Relaxed structures: Pm-3m HoHg(100) on Fm-3m TiN(100)

5 cells of HoHg(100) on 8 of TiN(100), with [02-1] along [001]; the film is strained by +3.4% and +3.4% in the plane and −4.3% along its normal. The learned potential PET-MAD placed the film on the substrate, for up to three pairs of terminations. DFT then relaxed up to 6 Å on each side of the interface, with the rest of the substrate held and the rest of the film rigid, and the same atoms of each slab alone.

The interface (20 Hg, 20 Ho, 48 N and 48 Ti atoms), relaxed in r2SCAN+rVV10:
136
Lattice="5.9858 5.9858 0 -5.9858 5.9858 0 0 0 40.32" pbc="T T F"
N -2.991 2.993 7.443
N 0.001 2.993 7.443
N -5.984 5.985 7.443
N -2.992 5.985 7.443
N 0.001 5.985 7.443
N 2.994 5.985 7.443
N -2.992 8.978 7.443
N 0.001 8.978 7.443
Ti -1.496 4.487 7.625
Ti 1.496 4.487 7.625
Ti -4.489 7.48 7.625
Ti -1.496 7.48 7.625
Ti 1.496 7.48 7.625
Ti 4.489 7.48 7.625
Ti -1.496 10.473 7.625
Ti 1.496 10.473 7.625
Ti -0.002 2.991 9.626
Ti 2.991 2.991 9.626
N -1.497 4.488 9.606
N 1.496 4.488 9.606
Ti -2.995 5.984 9.626
Ti -0.002 5.984 9.626
Ti 2.991 5.984 9.626
Ti 5.984 5.984 9.626
N -4.49 7.481 9.606
N -1.497 7.481 9.606
N 1.496 7.481 9.606
N 4.489 7.481 9.606
Ti -0.002 8.977 9.626
Ti 2.991 8.977 9.626
N -1.497 10.473 9.606
N 1.496 10.473 9.606
Ti 1.494 1.496 11.707
N -0.001 2.992 11.736
N 2.992 2.992 11.736
Ti -1.499 4.489 11.707
Ti 1.494 4.489 11.707
Ti 4.487 4.489 11.707
N -2.993 5.984 11.736
N -0.001 5.984 11.736
N 2.992 5.984 11.736
N 5.985 5.984 11.736
Ti -1.499 7.482 11.707
Ti 1.494 7.482 11.707
Ti 4.487 7.482 11.707
N -0.001 8.977 11.736
N 2.992 8.977 11.736
Ti 1.494 10.475 11.707
N -1.492 1.496 13.823
N -1.502 4.49 13.802
N 1.496 4.487 13.793
N 4.486 4.497 13.822
Ti 0.011 5.97 13.84
N -4.492 7.474 13.832
N -1.501 7.479 13.812
N 1.49 7.483 13.788
N 1.484 10.485 13.826
Ti -0.004 3.026 13.866
Ti 2.985 3.004 13.86
Ti -2.977 5.967 13.87
Ti 2.963 5.986 13.858
Ti 5.975 5.987 13.884
Ti 0.002 8.97 13.862
Ti 2.989 8.978 13.854
Ti -1.524 4.462 15.899
Ti 1.545 4.45 15.885
N 0.001 5.98 15.912
N 2.985 6.004 15.949
Ti -1.542 7.492 15.945
Ti 1.485 7.535 15.876
N 2.982 8.985 15.944
N -0.014 0.013 16.012
Ti -1.477 1.495 15.963
N 0.007 2.992 15.961
N -2.997 5.974 15.982
Ti -4.498 7.458 15.982
N -2.992 8.97 15.961
N -0.02 8.978 15.952
Ti -1.483 10.486 15.97
Ti 1.455 10.502 15.961
Ti 0.045 5.932 17.857
Ti 2.883 6.076 17.948
Ti 2.961 8.975 17.925
Ti 0.042 3.097 17.978
Ti -2.934 5.914 18.013
Ti -0.038 8.93 17.962
Ti -2.983 8.957 17.975
N -1.469 4.478 18.119
N 1.525 4.517 18.07
Ti 5.931 6.012 18.05
N -1.464 7.427 18.122
N 1.445 7.488 18.053
N -1.526 1.548 18.19
N 4.433 4.512 18.162
N -4.48 7.487 18.193
N 1.47 10.452 18.198
Ho -0.975 7.089 20.421
Ho -1.583 2.174 20.483
Ho 3.839 4.56 20.45
Ho -4.282 7.561 20.517
Ho 1.358 10.03 20.508
Hg 0.637 4.174 21.685
Hg 1.953 6.989 21.678
Hg -2.417 5.003 22.209
Hg 5.728 6.107 22.404
Hg -1.315 8.822 22.704
Ho -1.304 2.667 23.905
Ho -0.152 6.231 23.932
Ho -3.748 7.439 23.943
Ho 3.243 5.163 23.956
Ho 1.186 9.783 23.976
Hg -0.162 0.27 25.719
Hg 1.035 3.861 25.719
Hg -2.556 5.059 25.719
Hg 2.232 7.453 25.719
Hg -1.359 8.65 25.719
Ho -1.359 2.664 27.471
Ho 3.429 5.059 27.471
Ho -0.162 6.256 27.471
Ho -3.753 7.453 27.471
Ho 1.035 9.847 27.471
Hg -0.16 0.277 29.241
Hg 1.037 3.869 29.241
Hg -2.554 5.066 29.241
Hg 2.234 7.46 29.241
Hg -1.357 8.657 29.241
Ho -1.362 2.658 31.08
Ho 3.427 5.053 31.08
Ho -0.165 6.25 31.08
Ho -3.756 7.447 31.08
Ho 1.032 9.841 31.08
Hg -0.166 0.26 32.647
Hg 1.031 3.852 32.647
Hg -2.56 5.049 32.647
Hg 2.228 7.443 32.647
Hg -1.363 8.64 32.647

The strained slab of Pm-3m HoHg(100) alone (20 Hg and 20 Ho atoms), relaxed in r2SCAN+rVV10:
40
Lattice="5.9858 5.9858 0 -5.9858 5.9858 0 0 0 25.6" pbc="T T F"
Ho -1.457 2.675 6.864
Ho 3.331 5.069 6.864
Ho -0.26 6.266 6.864
Ho -3.852 7.464 6.864
Ho 0.937 9.858 6.864
Hg -0.26 0.281 8.242
Hg 0.937 3.872 8.242
Hg -2.654 5.07 8.242
Hg 2.134 7.464 8.242
Hg -1.457 8.661 8.242
Ho -1.458 2.672 10.227
Ho 3.33 5.066 10.227
Ho -0.261 6.263 10.227
Ho -3.853 7.461 10.227
Ho 0.936 9.855 10.227
Hg -0.262 0.277 11.978
Hg 0.935 3.868 11.978
Hg -2.656 5.066 11.978
Hg 2.132 7.46 11.978
Hg -1.459 8.657 11.978
Ho -1.459 2.671 13.73
Ho 3.33 5.066 13.73
Ho -0.262 6.263 13.73
Ho -3.853 7.46 13.73
Ho 0.935 9.854 13.73
Hg -0.26 0.284 15.5
Hg 0.937 3.876 15.5
Hg -2.654 5.073 15.5
Hg 2.134 7.467 15.5
Hg -1.457 8.664 15.5
Ho -1.462 2.665 17.339
Ho 3.327 5.06 17.339
Ho -0.265 6.257 17.339
Ho -3.856 7.454 17.339
Ho 0.932 9.848 17.339
Hg -0.266 0.267 18.905
Hg 0.931 3.859 18.905
Hg -2.66 5.056 18.905
Hg 2.128 7.45 18.905
Hg -1.463 8.647 18.905

The interface (20 Hg, 20 Ho, 48 N and 48 Ti atoms), relaxed in r2SCAN+rVV10:
136
Lattice="5.9858 5.9858 0 -5.9858 5.9858 0 0 0 40.32" pbc="T T F"
N -2.991 2.993 7.404
N 0.001 2.993 7.404
N -5.984 5.985 7.404
N -2.992 5.985 7.404
N 0.001 5.985 7.404
N 2.994 5.985 7.404
N -2.992 8.978 7.404
N 0.001 8.978 7.404
Ti -1.496 4.487 7.586
Ti 1.496 4.487 7.586
Ti -4.489 7.48 7.586
Ti -1.496 7.48 7.586
Ti 1.496 7.48 7.586
Ti 4.489 7.48 7.586
Ti -1.496 10.473 7.586
Ti 1.496 10.473 7.586
Ti -0.002 2.991 9.587
Ti 2.991 2.991 9.587
N -1.497 4.488 9.567
N 1.496 4.488 9.567
Ti -2.995 5.984 9.587
Ti -0.002 5.984 9.587
Ti 2.991 5.984 9.587
Ti 5.984 5.984 9.587
N -4.49 7.481 9.567
N -1.497 7.481 9.567
N 1.496 7.481 9.567
N 4.489 7.481 9.567
Ti -0.002 8.977 9.587
Ti 2.991 8.977 9.587
N -1.497 10.473 9.567
N 1.496 10.473 9.567
Ti 1.494 1.496 11.667
N -0.001 2.992 11.697
N 2.992 2.992 11.697
Ti -1.499 4.489 11.667
Ti 1.494 4.489 11.667
Ti 4.487 4.489 11.667
N -2.993 5.984 11.697
N -0.001 5.984 11.697
N 2.992 5.984 11.697
N 5.985 5.984 11.697
Ti -1.499 7.482 11.667
Ti 1.494 7.482 11.667
Ti 4.487 7.482 11.667
N -0.001 8.977 11.697
N 2.992 8.977 11.697
Ti 1.494 10.475 11.667
Ti -0.003 0.012 13.819
N 1.495 1.496 13.77
Ti -2.982 2.994 13.82
Ti 0.001 2.992 13.812
Ti 2.978 2.991 13.818
N -1.498 4.489 13.77
N 1.495 4.489 13.77
Ti -2.995 5.987 13.819
Ti 0.001 5.973 13.82
Ti 2.991 5.984 13.819
N -1.495 7.484 13.776
N 1.492 7.485 13.777
N 4.488 7.482 13.77
Ti -0.004 8.977 13.827
N -1.496 10.472 13.775
N 1.492 10.472 13.777
N -2.994 2.994 15.948
N -0.002 2.992 15.932
N 2.991 2.991 15.945
Ti -4.489 4.49 15.91
Ti -1.505 4.499 15.896
Ti 1.504 4.496 15.894
Ti 4.486 4.491 15.909
N 0 5.985 15.947
N 5.983 5.985 15.946
Ti -4.485 7.471 15.893
Ti -1.5 7.479 15.909
Ti 1.496 7.48 15.911
Ti 4.477 7.475 15.896
N -2.995 5.985 15.951
N 2.991 5.986 15.951
N -0.002 8.978 15.956
Ti 0.008 0.02 17.978
N -1.504 1.504 18.011
N 1.487 1.49 18.015
Ti -2.968 2.988 17.978
Ti 0 2.986 17.96
Ti 2.963 3.005 17.978
N -1.491 4.495 18.011
N 1.502 4.482 18.014
Ti -2.992 5.995 17.992
Ti -0.009 5.952 17.979
Ti 2.992 5.987 17.991
N -1.493 7.474 18.013
N 1.502 7.489 18.016
Ti -0.008 8.975 17.98
N -1.503 10.467 18.011
N 1.486 10.478 18.014
Hg -3.662 4.222 20.687
Hg 4.829 5.456 20.706
Hg 1.057 6.751 20.693
Hg -2.371 7.996 20.714
Hg -0.058 3.116 20.81
Ho 2.35 4.363 22.2
Ho -1.289 5.517 22.221
Ho -4.777 6.7 22.194
Ho 3.536 7.849 22.22
Ho -0.027 9.104 22.351
Hg -0.04 3.113 24.031
Hg -3.613 4.32 24.093
Hg 4.747 5.529 24.081
Hg 1.158 6.684 24.094
Hg -2.459 7.907 24.08
Ho 2.353 4.313 25.754
Ho -1.239 5.511 25.754
Ho -4.83 6.708 25.754
Ho 3.55 7.905 25.754
Ho -0.041 9.102 25.754
Hg -0.041 3.116 27.506
Hg -3.633 4.313 27.506
Hg 4.747 5.511 27.506
Hg 1.156 6.708 27.506
Hg -2.436 7.905 27.506
Ho 2.354 4.31 29.274
Ho -1.237 5.507 29.274
Ho -4.829 6.704 29.274
Ho 3.552 7.901 29.274
Ho -0.04 9.098 29.274
Hg -0.039 3.122 31.236
Hg -3.631 4.319 31.236
Hg 4.749 5.516 31.236
Hg 1.158 6.714 31.236
Hg -2.433 7.911 31.236
Ho 2.355 4.312 32.785
Ho -1.237 5.509 32.785
Ho -4.828 6.706 32.785
Ho 3.552 7.903 32.785
Ho -0.04 9.101 32.785

The strained slab of Pm-3m HoHg(100) alone (20 Hg and 20 Ho atoms), relaxed in r2SCAN+rVV10:
40
Lattice="5.9858 5.9858 0 -5.9858 5.9858 0 0 0 25.6" pbc="T T F"
Hg -0.048 3.109 6.816
Hg -3.637 4.309 6.817
Hg 4.742 5.51 6.816
Hg 1.151 6.706 6.816
Hg -2.441 7.899 6.815
Ho 2.348 4.309 8.362
Ho -1.241 5.506 8.363
Ho -4.834 6.704 8.365
Ho 3.544 7.901 8.365
Ho -0.048 9.1 8.363
Hg -0.045 3.118 10.212
Hg -3.637 4.315 10.212
Hg 4.743 5.511 10.212
Hg 1.151 6.708 10.212
Hg -2.44 7.907 10.211
Ho 2.349 4.315 11.872
Ho -1.243 5.512 11.872
Ho -4.834 6.709 11.872
Ho 3.546 7.906 11.872
Ho -0.046 9.103 11.872
Hg -0.046 3.118 13.624
Hg -3.637 4.315 13.624
Hg 4.743 5.512 13.624
Hg 1.151 6.709 13.624
Hg -2.44 7.906 13.624
Ho 2.35 4.311 15.392
Ho -1.241 5.508 15.392
Ho -4.833 6.705 15.392
Ho 3.547 7.903 15.392
Ho -0.044 9.1 15.392
Hg -0.044 3.123 17.355
Hg -3.635 4.321 17.355
Hg 4.745 5.518 17.355
Hg 1.154 6.715 17.355
Hg -2.438 7.912 17.355
Ho 2.35 4.313 18.903
Ho -1.241 5.511 18.903
Ho -4.833 6.708 18.903
Ho 3.548 7.905 18.903
Ho -0.044 9.102 18.903
